Relaxed structures from a DFT study of the aqueous cleavage of the Ta-O bond of TaO(OH)2-OTaO(OH)2 (a cluster model of Ta2O5) by HF2⁻ with NH4⁺; 3 further explicit waters, its parts already together

They can include metastable forms and fragments. Learned potentials proposed many of the starting structures.

The reactants' complex (2 F, 15 H, 1 N, 10 O and 2 Ta atoms, singlet), relaxed in B3LYP-D4 in a continuum of water:
30
pbc="F F F"
O -1.447 3.23 -0.242
Ta -0.114 2.044 0.481
O 1.175 3.408 0.871
O -0.878 1.843 2.227
O 0.745 1.554 -1.236
Ta 0.899 0.271 -2.629
O -0.557 -0.746 -2.408
O 1.001 1.045 -4.392
O 2.431 -0.792 -2.247
F 2.355 -1.511 0.167
F -0.093 -0.352 3.34
N -0.016 -2.693 -0.306
O -1.684 -1.54 1.724
O -1.557 0.422 -0.073
O 1.074 0.396 1.221
H 1.287 3.855 1.725
H -0.703 1.063 2.824
H 0.322 0.993 -5.083
H 2.499 -1.156 -1.298
H -1.362 -0.038 -0.926
H -0.31 -2.171 -1.152
H 0.953 -2.369 -0.061
H -1.115 -1.15 2.453
H -0.663 -2.454 0.471
H -2.338 2.979 -0.528
H -2.519 -1.814 2.13
H -0.03 -3.701 -0.484
H -1.695 -0.298 0.609
H 1.599 -0.322 0.733
H 0.74 0.005 2.089

The products' complex (2 F, 15 H, 1 N, 10 O and 2 Ta atoms, singlet), relaxed in B3LYP-D4 in a continuum of water:
30
pbc="F F F"
O 3.015 0.062 -2.014
Ta 1.522 0.19 -1.07
O -0.539 0.26 0.06
O 1.467 -1.888 -0.275
O 0.27 -0.715 -2.396
Ta 0.45 -1.543 3.44
O 1.436 -2.468 2.287
O -1.126 -0.908 2.391
O 1.191 0.258 3.221
F -0.813 -2.844 4.193
F 1.338 -1.714 5.18
N -2.162 0.439 -2.843
O 0.984 2.046 -1.526
O 2.303 0.542 0.69
O -1.605 2.569 -1.038
H -0.757 -0.156 0.937
H 1.468 -2.099 0.709
H -1.916 -1.467 2.341
H 0.809 1.05 3.628
H -1.092 1.059 -0.051
H 0.692 -1.024 -3.21
H -2.929 -0.173 -2.546
H 1.506 2.529 -2.183
H -2.293 0.681 -3.831
H -1.232 -0.054 -2.707
H -2.162 1.303 -2.266
H 0.818 -2.471 -0.699
H 1.86 0.473 1.563
H -1.868 3.451 -0.737
H -0.638 2.611 -1.251

An intermediate (2 F, 15 H, 1 N, 10 O and 2 Ta atoms, singlet), relaxed in B3LYP-D4 in a continuum of water:
30
pbc="F F F"
O -1.082 0.225 -2.632
Ta 0.328 0.542 -1.589
O -0.347 2.59 -0.982
O 1.448 1.589 -2.82
O -0.485 0.157 0.182
Ta -1.502 0.356 1.755
O -2.869 -0.873 1.213
O -0.198 -0.352 2.94
O -1.508 2.298 1.328
F 2.18 -0.307 2.091
F -2.648 0.892 3.278
N 1.761 -2.498 0.652
O 2.102 0.974 -0.123
O 1.225 -1.213 -1.779
O -2.902 -1.468 -1.411
H 0.301 3.309 -1.031
H 2.185 2.145 -2.526
H 0.777 -0.34 2.649
H -2.021 2.919 1.866
H -0.798 2.637 -0.084
H 2.549 -3.151 0.602
H 1.986 -1.695 1.3
H 2.15 0.495 0.763
H 1.564 -2.1 -0.296
H 3.002 1.004 -0.479
H 0.934 -2.998 0.993
H -2.915 -1.126 0.247
H 0.842 -1.841 -2.41
H -2.288 -0.848 -1.879
H -3.77 -1.321 -1.817

An intermediate (2 F, 15 H, 1 N, 10 O and 2 Ta atoms, singlet), relaxed in B3LYP-D4 in a continuum of water:
30
pbc="F F F"
O -0.706 -0.229 -2.884
Ta 0.561 0.234 -1.72
O -0.333 2.23 -1.267
O 1.731 1.316 -2.879
O -0.365 -0.178 -0.031
Ta -1.136 0.243 1.651
O -2.892 -0.315 1.07
O -0.549 -1.483 2.461
O -1.427 2.173 1.1
F 0.706 0.955 2.222
F -1.808 0.755 3.446
N 1.698 -2.384 1.005
O 2.13 0.923 -0.05
O 1.648 -1.417 -1.663
O -3.115 -0.888 -1.603
H 0.221 3.012 -1.412
H 2.412 1.918 -2.548
H -0.35 -1.577 3.404
H -1.112 2.895 1.662
H -0.765 2.319 -0.354
H 2.528 -1.986 1.457
H 1.773 -3.406 1.02
H 2.65 1.729 -0.187
H 0.844 -2.084 1.534
H 1.709 1.006 0.84
H 1.656 -2.048 0.014
H -3.042 -0.527 0.112
H 1.423 -2.144 -2.263
H -2.281 -0.647 -2.073
H -3.812 -0.396 -2.062

An intermediate (2 F, 15 H, 1 N, 10 O and 2 Ta atoms, singlet), relaxed in B3LYP-D4 in a continuum of water:
30
pbc="F F F"
O 3.294 0.284 -0.923
Ta 2.014 0.616 0.241
O 0.3 0.966 1.807
O 2.315 -1.209 1.475
O 0.569 -0.662 -0.535
Ta -1.183 -2.061 0.078
O -2.521 -3.086 0.609
O 0.086 -2.447 1.581
O -1.814 -0.305 0.877
F -0.19 -3.337 -1.065
F -1.949 -1.457 -1.677
N -1.579 1.953 -0.855
O 1.219 2.239 -0.549
O 3.02 1.468 1.706
O -1.962 0.643 -3.37
H -0.554 0.499 1.575
H 2.692 -1.049 2.355
H -0.156 -3.056 2.294
H -2.614 -0.335 1.423
H 0.514 0.714 2.718
H 0.807 -0.88 -1.45
H -1.803 1.172 -0.203
H 1.604 2.59 -1.367
H -1.745 1.63 -1.831
H -0.568 2.185 -0.741
H -2.159 2.77 -0.646
H 1.467 -1.762 1.599
H 3.987 1.475 1.673
H -1.919 -0.201 -2.869
H -1.172 0.643 -3.932
